Relaxed structures from a DFT study of an O vacancy holding one H in amorphous In-Ga-Zn oxide (In:Ga:Zn = 1:3:2)

They can include metastable forms and reference structures, such as a clean host or a free molecule. Learned potentials proposed many of the starting structures, and made any amorphous part.

A periodic cell (Ga36HIn12O95Zn24, charge -1), relaxed in HSE06:
168
Lattice="12.808 0 0 0 12.808 0 0 0 12.808" pbc="T T T"
H 4.711 11.849 0.075
O 0.438 2.844 0.209
O 1.737 9.869 0.169
Zn 3.403 10.779 0.156
Ga 4.763 4.799 0.34
Ga 1.912 8.037 0.254
O 10.423 1.627 0.591
O 7.494 12.446 0.554
O 10.36 7.835 0.818
In 1.657 1.033 0.866
O 9.989 4.523 0.872
O 4.815 9.432 0.885
Ga 8.099 10.797 0.897
O 7.56 2.129 0.978
O 5.129 6.42 1.188
O 5.355 3.543 1.528
O 12.164 10.697 1.512
O 7.924 7.016 1.639
O 2.719 12.159 1.59
In 10.948 12.46 1.565
Ga 6.478 0.699 1.695
Ga 10.138 2.943 1.861
Zn 9.639 6.16 1.861
Ga 0.51 3.615 1.961
O 2.389 7.746 2.014
O 2.136 2.696 2.114
O 9.512 10.905 2.111
O 0.127 0.347 2.26
In 10.902 9.235 2.312
O 7.106 10.232 2.344
Zn 1.044 11.355 2.338
Ga 6.413 6.68 2.546
Ga 4.32 12.583 2.489
O 0.719 5.251 2.691
Ga 5.382 9.598 2.662
O 11.753 3.06 2.85
Zn 7.028 3.203 2.904
O 12.378 7.982 2.946
In 3.93 3.087 2.991
Zn 2.469 6.035 3.071
O 10.295 0.686 3.272
O 8.975 3.022 3.317
Ga 1.304 8.467 3.305
O 7.042 0.974 3.48
O 5.734 8.035 3.537
O 4.52 10.999 3.464
O 3.921 5.032 3.717
O 10.053 5.891 3.714
O 3.808 1.066 3.785
O 1.345 10.187 3.826
Ga 8.336 10.419 3.753
O 6.899 5.477 3.905
O 9.621 9.104 3.949
In 12.215 1.142 4.087
Ga 8.739 1.079 4.162
In 12.261 6.273 4.154
O 5.604 3.094 4.355
Zn 10.562 3.791 4.548
O 1.614 7.171 4.598
Ga 8.531 5.765 4.826
O 8.751 11.946 4.907
O 1.126 1.979 4.951
O 12.136 12.006 5.013
Zn 5.541 1.262 5.051
Ga 5.291 4.873 5.053
O 7.156 9.947 5.176
Ga 2.618 1.051 5.256
Ga 0.809 11.032 5.396
O 4.157 8.924 5.5
O 2.329 12.061 5.514
O 12.026 4.811 5.553
Zn 6.058 8.38 5.568
Ga 9.807 8.43 5.624
In 4.114 10.922 5.612
O 11.304 2.229 5.693
O 11.459 7.664 5.67
O 9.197 4.451 5.898
O 8.373 7.287 5.923
Zn 10.518 11.641 5.933
O 5.7 12.338 5.941
O 8.461 1.599 5.953
Zn 0.321 3.328 6.13
Ga 7.312 11.525 6.101
In 2.942 7.399 6.217
O 4.306 5.849 6.381
O 3.924 1.452 6.479
O 6.469 4.561 6.484
O 9.971 9.929 6.711
Zn 7.82 3.295 6.796
O 0.569 9.914 6.792
Ga 10.064 1.683 6.904
Ga 12.572 8.262 6.943
Zn 10.621 4.904 7.211
O 1.838 3.793 7.26
O 1.077 7.044 7.344
O 6.357 7.917 7.504
O 10.545 0.058 7.566
O 3.763 11.226 7.758
Ga 3.969 0.227 7.861
Ga 8.028 7.112 7.915
O 7.767 11.351 7.863
In 5.363 5.037 8.123
Zn 0.924 5.27 8.102
O 9.829 6.448 8.063
O 3.342 8.277 8.086
O 9.634 2.939 8.176
O 12.096 4.207 8.256
Ga 9.156 10.248 8.321
Ga 2.442 2.814 8.635
O 11.838 8.672 8.591
O 2.495 0.986 8.733
Ga 4.999 7.952 8.747
O 6.963 3.009 8.771
Zn 0.188 10.302 8.807
O 5.346 0.553 9.057
O 4.161 3.462 9.058
O 7.227 5.875 9.063
O 8.819 8.596 9.082
Zn 1.755 7.789 9.164
Ga 10.486 7.639 9.264
Ga 3.372 10.251 9.316
Zn 7.173 12.445 9.335
Ga 11.093 12.754 9.322
O 12.792 12.083 9.418
Ga 5.496 2.324 9.606
Ga 8.558 2.567 9.596
O 4.735 6.331 9.642
O 1.697 9.584 9.737
O 10.041 11.168 9.684
Ga 12.112 3.222 9.761
O 1.477 6.006 9.909
O 4.93 9.378 9.882
O 8.54 0.81 10.138
O 1.161 2.959 10.06
O 11.37 1.574 10.233
In 1.61 0.182 10.463
O 3.221 11.623 10.636
Zn 3.233 5.935 10.812
O 11.117 6.988 10.819
Ga 6.933 6.102 10.852
O 6.567 11.54 10.892
Zn 6.497 9.692 10.976
O 11.486 4.32 11.137
Zn 12.759 5.828 11.071
O 5.767 1.843 11.348
O 8.71 3.221 11.321
In 4.879 12.751 11.321
Ga 9.988 10.608 11.444
O 8.652 6.118 11.599
O 6.465 7.806 11.694
O 11.569 9.714 11.653
Zn 2.103 3.164 11.807
Ga 9.783 4.673 11.839
O 6.034 4.792 11.778
O 2.804 1.313 11.886
O 3.334 7.549 11.992
Zn 11.939 1.628 12.149
In 8.716 0.955 12.237
O 8.507 9.724 12.228
O 0.36 12.784 12.216
O 3.169 4.659 12.289
Ga 11.587 7.992 12.27
Zn 6.819 3.151 12.363
Zn 0.154 10.834 12.437
O 10.115 12.135 12.397
O 0.39 7.171 12.517
Zn 8.406 7.738 12.726
Ga 4.934 7.84 12.804

A periodic cell (Ga36HIn12O95Zn24, charge +1), relaxed in r2SCAN:
168
Lattice="12.808 0 0 0 12.808 0 0 0 12.808" pbc="T T T"
O 0.5 2.831 0.174
Ga 4.592 4.852 0.158
Ga 1.849 7.98 0.268
O 1.597 9.821 0.268
O 10.425 1.622 0.582
O 7.764 12.766 0.695
O 9.977 4.511 0.836
O 10.294 7.82 0.773
O 4.818 9.55 0.758
In 1.698 1.014 0.861
Ga 8.102 10.965 0.873
O 5.05 6.387 1.145
O 4.643 3.366 1.231
O 6.985 2.559 1.316
H 5.599 3.016 1.26
O 2.855 12.092 1.368
O 12.117 10.662 1.453
O 7.889 6.986 1.601
In 10.969 12.442 1.575
Ga 6.491 0.761 1.782
Zn 9.606 6.149 1.834
Ga 10.198 2.963 1.855
Ga 0.518 3.624 1.935
O 2.431 7.743 2.003
O 9.493 10.919 2.114
O 0.201 0.256 2.239
O 2.026 2.595 2.227
Zn 1.097 11.225 2.154
In 10.864 9.211 2.291
O 7.051 10.394 2.288
Ga 4.339 12.518 2.446
Ga 6.376 6.644 2.495
Ga 5.378 9.622 2.591
O 0.757 5.258 2.658
O 11.794 3.035 2.829
O 12.383 7.971 2.888
In 3.772 3.068 3.127
Zn 2.492 6.06 3.067
Zn 7.175 3.295 3.196
O 10.349 0.638 3.301
Ga 1.307 8.465 3.281
O 9.075 2.965 3.352
O 5.745 8.05 3.454
O 4.488 10.967 3.457
O 7.061 0.91 3.569
O 3.95 5.057 3.695
O 10.054 5.868 3.678
Ga 8.304 10.447 3.727
O 3.825 0.985 3.764
O 6.915 5.406 3.839
O 1.395 10.199 3.756
O 9.552 9.08 3.916
In 12.291 1.102 4.07
In 12.264 6.261 4.119
Ga 8.793 0.993 4.203
O 5.567 3.079 4.329
Zn 10.598 3.746 4.566
O 1.614 7.179 4.589
Ga 8.552 5.753 4.808
Zn 5.558 1.214 5.034
O 1.182 1.963 4.967
O 8.763 11.921 4.961
O 12.159 11.974 5.014
Ga 5.261 4.882 5.058
O 7.1 9.975 5.139
Ga 2.643 0.986 5.272
Ga 0.837 10.995 5.346
O 12.049 4.791 5.533
Zn 6.121 8.341 5.543
O 4.218 8.869 5.525
O 11.442 7.659 5.624
Ga 9.781 8.419 5.595
In 4.149 10.867 5.626
O 2.365 12.006 5.568
O 11.365 2.2 5.691
O 9.204 4.431 5.9
O 8.327 7.278 5.883
Zn 10.556 11.597 5.944
O 8.504 1.599 5.977
O 5.687 12.335 6.043
Zn 0.339 3.302 6.147
In 2.93 7.426 6.248
Ga 7.312 11.497 6.16
O 6.476 4.587 6.438
O 4.272 5.84 6.394
O 3.958 1.464 6.471
Zn 7.789 3.274 6.714
O 9.941 9.898 6.714
O 0.601 9.869 6.756
Ga 10.125 1.666 6.911
Ga 12.56 8.231 6.906
O 1.891 3.755 7.248
Zn 10.67 4.89 7.187
O 1.095 7.045 7.333
O 6.388 7.897 7.504
O 10.543 0.01 7.556
Ga 4.087 0.194 7.812
O 3.809 11.199 7.83
Ga 8.058 7.071 7.912
O 9.871 6.445 8.003
O 7.68 11.265 7.952
In 5.371 5.095 8.1
Zn 0.991 5.256 8.065
O 9.851 2.91 8.249
O 12.164 4.209 8.224
O 3.362 8.286 8.175
Ga 9.125 10.192 8.332
Ga 2.491 2.749 8.606
O 11.905 8.626 8.602
O 7.065 2.963 8.652
Zn 0.215 10.307 8.736
O 2.625 0.917 8.771
Ga 5.064 8.02 8.769
O 4.21 3.471 9.029
O 7.265 5.802 9.037
O 5.369 0.556 9.115
O 8.842 8.538 9.109
Zn 1.673 7.857 9.163
Ga 10.523 7.6 9.256
Ga 11.07 12.701 9.316
Ga 3.416 10.237 9.377
O 12.794 12.063 9.399
Ga 5.59 2.37 9.543
Ga 8.622 2.517 9.523
Zn 7.089 12.34 9.457
Ga 12.05 3.143 9.676
O 4.851 6.393 9.716
O 10.028 11.118 9.674
O 1.707 9.659 9.784
O 1.444 6.038 9.857
O 5.037 9.458 9.903
O 8.562 0.729 10.007
O 1.126 2.773 10.009
O 11.314 1.508 10.275
In 1.594 0.185 10.438
Zn 3.2 6.079 10.693
Ga 6.851 6.129 10.808
O 11.083 6.872 10.817
O 3.286 11.536 10.927
Zn 12.763 5.741 11.035
O 11.492 4.229 11.108
Zn 6.443 9.806 11.179
O 6.424 11.707 11.207
In 4.763 0.203 11.33
O 5.912 1.951 11.308
O 8.76 3.131 11.311
Ga 9.985 10.525 11.42
O 8.587 6.073 11.581
O 11.557 9.617 11.589
Zn 2.076 3.179 11.71
O 6.457 7.826 11.724
Ga 9.806 4.699 11.788
O 6.014 4.789 11.785
O 2.909 1.327 11.853
In 8.919 0.906 12.038
O 3.295 7.641 11.955
Zn 11.984 1.658 12.14
O 3.006 4.769 12.108
O 8.411 9.813 12.214
O 0.405 12.775 12.198
Zn 7.006 3.231 12.29
Ga 11.568 7.907 12.258
Zn 0.075 10.819 12.369
O 10.203 12.069 12.351
O 0.365 7.073 12.508
Zn 8.354 7.735 12.698
Ga 4.9 7.863 12.793
Zn 3.288 10.654 12.764

A periodic cell (Ga36HIn12O95Zn24, charge +1), relaxed in HSE06:
168
Lattice="12.808 0 0 0 12.808 0 0 0 12.808" pbc="T T T"
O 0.498 2.815 0.183
Ga 4.605 4.857 0.16
Ga 1.847 7.975 0.274
O 1.599 9.813 0.27
O 10.427 1.612 0.587
O 7.754 12.752 0.676
O 9.983 4.499 0.846
O 10.296 7.827 0.781
O 4.822 9.541 0.757
In 1.689 1.004 0.863
Ga 8.112 10.962 0.879
O 4.662 3.379 1.236
O 5.067 6.385 1.15
O 6.981 2.546 1.299
H 5.605 3.012 1.258
O 2.851 12.096 1.369
O 12.113 10.656 1.469
O 7.89 6.978 1.61
In 10.97 12.431 1.589
Ga 6.496 0.756 1.773
Zn 9.608 6.141 1.835
Ga 10.209 2.952 1.859
Ga 0.521 3.607 1.944
O 2.408 7.724 2.007
O 9.499 10.911 2.113
O 0.194 0.252 2.235
O 2.038 2.589 2.21
Zn 1.098 11.224 2.16
In 10.869 9.204 2.296
O 7.063 10.39 2.29
Ga 4.334 12.517 2.444
Ga 6.381 6.651 2.509
Ga 5.385 9.631 2.585
O 0.739 5.241 2.671
O 11.8 3.017 2.829
O 12.372 7.964 2.91
In 3.779 3.058 3.111
Zn 2.471 6.044 3.087
Zn 7.181 3.259 3.19
O 10.352 0.632 3.299
O 9.083 2.961 3.346
Ga 1.298 8.452 3.286
O 5.742 8.061 3.446
O 4.492 10.969 3.449
O 7.078 0.916 3.552
O 3.92 5.023 3.719
O 10.051 5.867 3.682
Ga 8.314 10.44 3.728
O 3.819 0.987 3.757
O 1.379 10.186 3.751
O 6.905 5.424 3.866
O 9.575 9.093 3.923
In 12.286 1.097 4.067
In 12.253 6.254 4.124
Ga 8.798 0.986 4.203
O 5.566 3.07 4.298
Zn 10.584 3.739 4.578
O 1.619 7.181 4.597
Ga 8.555 5.763 4.811
Zn 5.554 1.21 5.022
O 1.177 1.945 4.955
O 8.767 11.917 4.954
O 12.168 11.98 5.01
Ga 5.261 4.865 5.052
O 7.127 9.967 5.144
Ga 2.638 0.976 5.259
Ga 0.838 10.994 5.334
O 12.041 4.79 5.531
Zn 6.107 8.359 5.545
O 4.211 8.898 5.525
O 2.367 11.998 5.549
O 11.443 7.653 5.634
Ga 9.791 8.426 5.599
In 4.155 10.887 5.621
O 11.365 2.195 5.687
O 9.189 4.441 5.902
O 8.348 7.281 5.89
Zn 10.564 11.602 5.94
O 8.516 1.597 5.967
O 5.702 12.321 6.007
Zn 0.345 3.301 6.124
In 2.945 7.437 6.237
Ga 7.321 11.493 6.151
O 4.311 5.886 6.374
O 3.945 1.439 6.462
O 6.414 4.49 6.458
O 0.592 9.874 6.739
O 9.953 9.905 6.715
Zn 7.815 3.275 6.762
Ga 10.127 1.662 6.906
Ga 12.574 8.231 6.896
Zn 10.655 4.896 7.196
O 1.87 3.756 7.255
O 1.112 7.05 7.316
O 6.395 7.915 7.502
O 10.565 0.018 7.557
Ga 4.05 0.211 7.83
O 3.803 11.219 7.826
Ga 8.061 7.098 7.918
O 7.7 11.287 7.943
O 9.86 6.452 8.018
In 5.356 5.101 8.091
Zn 0.968 5.264 8.065
O 9.799 2.901 8.227
O 12.14 4.216 8.243
O 3.371 8.311 8.154
Ga 9.142 10.219 8.328
Ga 2.475 2.769 8.621
O 11.919 8.623 8.588
O 7.067 2.971 8.697
Zn 0.234 10.311 8.715
O 2.604 0.937 8.793
Ga 5.063 8.01 8.756
O 4.202 3.475 9.012
O 7.242 5.84 9.036
O 5.354 0.571 9.107
Zn 1.684 7.863 9.138
O 8.86 8.564 9.097
Ga 10.53 7.618 9.243
Ga 11.107 12.709 9.306
Ga 3.427 10.225 9.352
O 0.012 12.067 9.394
Ga 5.574 2.38 9.539
Ga 8.623 2.504 9.542
Zn 7.078 12.352 9.45
Ga 12.076 3.166 9.703
O 4.813 6.387 9.68
O 10.045 11.139 9.677
O 1.721 9.665 9.764
O 1.436 6.058 9.852
O 5.037 9.446 9.889
O 8.545 0.731 10.044
O 1.138 2.836 10.02
O 11.334 1.52 10.26
In 1.617 0.144 10.452
Zn 3.189 6.069 10.699
Ga 6.875 6.126 10.816
O 11.082 6.905 10.808
O 3.295 11.532 10.923
Zn 12.752 5.775 11.032
O 11.488 4.251 11.115
Zn 6.434 9.805 11.17
O 6.396 11.706 11.187
In 4.758 0.204 11.313
O 5.86 1.962 11.304
O 8.763 3.118 11.328
Ga 9.982 10.541 11.419
O 8.599 6.063 11.591
O 11.542 9.626 11.601
Zn 2.084 3.165 11.734
O 6.455 7.818 11.725
Ga 9.804 4.68 11.806
O 6.02 4.801 11.783
O 2.897 1.304 11.859
O 3.297 7.625 11.976
In 8.931 0.896 12.056
Zn 11.989 1.63 12.144
O 3.026 4.757 12.111
O 8.413 9.825 12.213
O 0.413 12.763 12.194
Zn 6.988 3.219 12.272
Ga 11.557 7.918 12.258
Zn 0.069 10.807 12.388
O 10.209 12.069 12.368
O 0.353 7.09 12.515
Zn 8.352 7.732 12.709
Ga 4.903 7.855 12.8
Zn 3.285 10.65 12.768

A periodic cell (Ga36HIn12O95Zn24, charge +1), relaxed in r2SCAN:
168
Lattice="12.808 0 0 0 12.808 0 0 0 12.808" pbc="T T T"
Ga 4.899 7.862 0
O 0.482 2.866 0.205
Ga 4.77 4.786 0.339
Ga 1.852 7.972 0.297
O 1.614 9.815 0.288
O 7.45 12.391 0.414
O 10.497 1.628 0.622
O 10.313 7.847 0.796
O 4.83 9.562 0.758
In 1.667 1.026 0.867
O 7.606 2.086 0.925
O 9.976 4.527 0.853
Ga 8.15 10.792 0.93
O 5.086 6.433 1.182
O 2.841 12.103 1.356
O 5.411 3.537 1.532
O 12.139 10.68 1.487
Ga 6.501 0.704 1.636
O 7.913 7.019 1.634
In 11.004 12.46 1.583
Ga 10.157 2.966 1.87
Zn 9.622 6.158 1.862
Ga 0.544 3.624 1.977
O 2.438 7.734 2.032
O 2.164 2.684 2.105
O 9.508 10.936 2.161
Zn 1.126 11.235 2.179
O 0.224 0.279 2.282
In 10.888 9.227 2.326
O 7.096 10.253 2.34
Ga 4.343 12.537 2.404
Ga 6.397 6.674 2.53
Ga 5.367 9.609 2.601
O 0.76 5.259 2.698
O 11.777 3.057 2.852
Zn 7.039 3.319 2.923
O 12.398 7.982 2.912
In 3.956 3.066 2.987
Zn 2.5 6.043 3.106
O 10.317 0.679 3.291
O 8.961 3.007 3.314
Ga 1.325 8.468 3.308
O 7.04 0.894 3.44
O 4.509 10.994 3.436
O 5.707 8.048 3.499
O 3.843 1.006 3.722
O 3.957 5.027 3.695
O 10.056 5.853 3.711
O 1.404 10.205 3.781
Ga 8.307 10.425 3.787
O 6.911 5.432 3.857
O 9.582 9.086 3.957
In 12.253 1.115 4.092
In 12.272 6.275 4.134
Ga 8.738 1.063 4.154
O 5.627 3.069 4.372
Zn 10.587 3.772 4.553
O 1.609 7.183 4.622
Ga 8.532 5.73 4.831
O 1.171 2.008 4.898
Zn 5.564 1.22 4.996
Ga 5.268 4.878 5.046
O 8.723 11.952 4.956
O 12.13 11.979 5.024
Ga 2.636 1.036 5.204
O 7.095 9.968 5.192
Ga 0.819 11.012 5.361
O 12.057 4.806 5.542
O 4.184 8.909 5.535
O 2.337 12.057 5.536
Zn 6.079 8.347 5.559
Ga 9.791 8.402 5.631
In 4.112 10.904 5.594
O 11.362 2.229 5.703
O 11.453 7.643 5.67
O 9.221 4.424 5.936
O 8.33 7.268 5.9
Zn 10.511 11.616 5.94
O 8.498 1.628 5.958
O 5.669 12.363 6.029
Zn 0.371 3.333 6.11
Ga 7.292 11.514 6.167
In 2.913 7.464 6.277
O 4.25 5.871 6.369
O 3.91 1.487 6.451
O 6.475 4.644 6.452
Zn 7.74 3.284 6.665
O 9.919 9.909 6.718
O 0.623 9.871 6.764
Ga 10.114 1.693 6.909
Ga 12.574 8.238 6.944
Zn 10.724 4.985 7.145
O 1.878 3.743 7.27
O 1.11 7.063 7.408
O 6.354 7.87 7.512
O 10.477 0.019 7.557
Ga 4.082 0.21 7.763
O 3.773 11.223 7.811
Ga 8.039 7.062 7.911
O 9.854 6.467 8.019
O 7.675 11.282 7.959
In 5.33 5.176 8.079
Zn 1.038 5.262 8.119
O 3.363 8.339 8.201
O 12.16 4.35 8.276
Ga 9.12 10.198 8.34
O 10.014 2.834 8.37
Ga 2.506 2.765 8.635
O 7.177 2.883 8.598
O 11.854 8.668 8.601
Ga 5.055 8.033 8.801
Zn 0.214 10.291 8.766
O 2.733 0.948 8.888
O 5.413 0.577 9.026
O 4.249 3.497 8.978
O 7.246 5.789 9.037
O 8.804 8.552 9.123
Ga 10.497 7.621 9.272
Zn 1.738 7.814 9.253
O 12.778 12.078 9.335
Ga 11.045 12.71 9.307
Ga 3.388 10.245 9.354
Zn 7.145 12.463 9.379
Ga 5.648 2.408 9.457
Ga 8.688 2.489 9.575
Ga 11.931 3.157 9.608
O 4.82 6.408 9.732
O 10.015 11.133 9.688
O 1.696 9.636 9.814
O 1.522 5.989 9.94
O 5.051 9.505 9.891
O 1.099 2.772 10.009
O 8.55 0.728 10.164
O 11.377 1.48 10.281
In 1.452 0.296 10.423
Zn 3.268 5.98 10.839
Ga 6.882 6.103 10.816
O 11.114 6.905 10.814
O 3.232 11.547 10.909
Zn 12.746 5.73 11.023
In 4.552 0.323 11.128
O 11.47 4.216 11.109
Zn 6.511 9.701 11.113
O 6.288 11.682 11.097
O 5.817 1.953 11.237
O 8.742 3.177 11.301
Ga 9.985 10.574 11.442
O 8.621 6.104 11.563
O 11.55 9.654 11.622
Zn 2.031 3.241 11.74
O 6.45 7.792 11.726
Ga 9.783 4.684 11.806
O 6.041 4.784 11.784
O 2.815 1.37 11.856
H 6.775 12.001 11.916
O 3.292 7.627 11.98
Zn 11.961 1.747 12.134
In 8.827 1.001 12.249
O 8.396 9.764 12.163
O 0.358 12.78 12.22
O 3.171 4.663 12.275
Ga 11.579 7.929 12.268
Zn 6.881 3.181 12.352
Zn 0.102 10.819 12.396
O 10.098 12.081 12.439
O 0.369 7.076 12.516
Zn 8.377 7.704 12.707
Zn 3.292 10.668 12.746

A periodic cell (Ga36HIn12O95Zn24, charge +1), relaxed in HSE06:
168
Lattice="12.808 0 0 0 12.808 0 0 0 12.808" pbc="T T T"
Ga 4.904 7.85 0.005
O 0.488 2.827 0.217
Ga 4.794 4.791 0.34
Ga 1.853 7.97 0.309
O 1.616 9.81 0.292
O 7.457 12.376 0.398
O 10.499 1.616 0.614
O 10.313 7.852 0.807
O 4.834 9.55 0.755
In 1.663 1.013 0.876
O 7.602 2.067 0.892
O 9.981 4.515 0.863
Ga 8.159 10.787 0.925
O 5.106 6.431 1.189
O 2.838 12.104 1.358
O 5.418 3.534 1.525
O 12.132 10.67 1.501
Ga 6.506 0.689 1.609
O 7.913 7.008 1.648
In 10.995 12.444 1.591
Ga 10.178 2.953 1.865
Zn 9.621 6.145 1.868
Ga 0.552 3.602 1.986
O 2.414 7.715 2.042
O 2.179 2.674 2.094
O 9.515 10.916 2.149
Zn 1.123 11.231 2.186
O 0.215 0.269 2.271
In 10.896 9.212 2.335
O 7.106 10.252 2.334
Ga 4.337 12.541 2.404
Ga 6.399 6.684 2.551
Ga 5.375 9.621 2.593
O 0.745 5.233 2.72
O 11.787 3.036 2.847
Zn 7.044 3.248 2.917
O 12.385 7.961 2.937
In 3.968 3.067 2.97
Zn 2.482 6.025 3.129
O 10.319 0.667 3.278
O 8.974 2.995 3.295
Ga 1.31 8.448 3.318
O 7.051 0.913 3.4
O 4.515 11.001 3.425
O 5.699 8.067 3.491
O 3.84 1.014 3.712
O 3.938 4.999 3.714
O 10.052 5.85 3.717
O 1.385 10.186 3.775
Ga 8.316 10.416 3.78
O 6.893 5.474 3.906
O 9.602 9.095 3.962
Ga 8.74 1.055 4.137
In 12.246 1.109 4.081
In 12.259 6.257 4.154
O 5.628 3.063 4.345
Zn 10.566 3.768 4.566
O 1.614 7.18 4.634
Ga 8.535 5.75 4.836
O 1.161 1.985 4.893
O 8.732 11.945 4.933
Zn 5.56 1.227 4.995
Ga 5.273 4.869 5.045
O 12.145 11.984 5.012
Ga 2.634 1.029 5.19
O 7.122 9.963 5.191
Ga 0.827 11.013 5.346
O 4.176 8.944 5.537
O 2.347 12.049 5.509
O 12.033 4.797 5.559
Zn 6.064 8.371 5.559
Ga 9.804 8.415 5.636
In 4.131 10.932 5.587
O 11.343 2.214 5.678
O 11.461 7.653 5.671
O 8.482 1.61 5.929
O 9.186 4.428 5.926
O 8.359 7.277 5.916
Zn 10.524 11.621 5.923
O 5.694 12.354 5.983
Zn 0.366 3.328 6.086
Ga 7.309 11.518 6.149
In 2.933 7.478 6.265
O 3.902 1.46 6.443
O 4.285 5.916 6.357
O 6.405 4.544 6.483
Zn 7.761 3.273 6.723
O 9.933 9.925 6.716
O 0.615 9.882 6.75
Ga 10.092 1.679 6.881
Ga 12.591 8.24 6.93
Zn 10.648 4.905 7.213
O 1.84 3.751 7.281
O 1.133 7.075 7.391
O 10.509 0.029 7.547
O 6.366 7.897 7.506
Ga 4.017 0.236 7.797
O 3.769 11.248 7.801
Ga 8.041 7.092 7.918
O 7.697 11.319 7.944
O 9.836 6.458 8.044
In 5.307 5.161 8.079
Zn 0.989 5.279 8.112
O 3.376 8.384 8.183
O 9.87 2.865 8.264
O 12.128 4.327 8.312
Ga 9.139 10.236 8.333
O 11.87 8.663 8.583
Ga 2.473 2.794 8.655
O 7.13 2.894 8.652
Zn 0.224 10.296 8.739
Ga 5.059 8.016 8.784
O 2.648 0.966 8.872
O 4.215 3.495 8.986
O 7.214 5.842 9.045
O 5.36 0.584 9.054
O 8.827 8.586 9.103
Zn 1.747 7.833 9.228
Ga 10.505 7.634 9.255
Ga 3.411 10.214 9.304
O 12.802 12.079 9.346
Ga 11.091 12.738 9.285
Zn 7.121 12.485 9.363
Ga 5.603 2.412 9.48
Ga 8.674 2.497 9.574
Ga 12.065 3.201 9.707
O 4.755 6.4 9.678
O 10.031 11.172 9.683
O 1.712 9.661 9.79
O 1.507 6.026 9.93
O 5.065 9.491 9.872
O 1.145 2.885 10.052
O 8.514 0.749 10.184
O 11.385 1.528 10.245
In 1.53 0.163 10.452
Zn 3.247 5.972 10.841
Ga 6.928 6.1 10.834
O 11.115 6.944 10.806
O 3.259 11.541 10.907
Zn 12.753 5.788 11.041
Zn 6.516 9.689 11.098
O 6.293 11.678 11.095
In 4.579 0.306 11.171
O 11.503 4.259 11.153
O 5.772 1.965 11.256
O 8.761 3.188 11.295
Ga 9.981 10.596 11.429
O 8.649 6.102 11.583
O 11.532 9.666 11.628
O 6.451 7.782 11.725
Zn 2.068 3.213 11.793
Ga 9.803 4.674 11.822
O 6.057 4.797 11.783
O 2.816 1.326 11.86
H 6.792 11.986 11.904
O 3.293 7.613 12.001
Zn 11.976 1.679 12.135
O 8.404 9.771 12.156
O 0.372 12.757 12.21
In 8.832 0.997 12.251
Zn 6.892 3.179 12.326
O 3.198 4.657 12.282
Ga 11.56 7.946 12.269
Zn 0.088 10.798 12.42
O 10.101 12.087 12.445
O 0.352 7.109 12.534
Zn 8.381 7.704 12.727
Zn 3.294 10.655 12.759
